Relaxed crystal structures

AgInSnS4 (P4122), relaxed in r2SCAN:
{"group": "P4_122", "cell": {"a": 7.66, "c": 10.804}, "sites": [["Ag", "4c", 0.2496, 0.2496, 0.375], ["In", "4a", 0, 0.2497, 0], ["Sn", "4b", 0.5, 0.2496, 0], ["S", "8d", 0.9783, 0.7447, 0.2562], ["S", "8d", 0.5153, 0.2556, 0.2388]]}
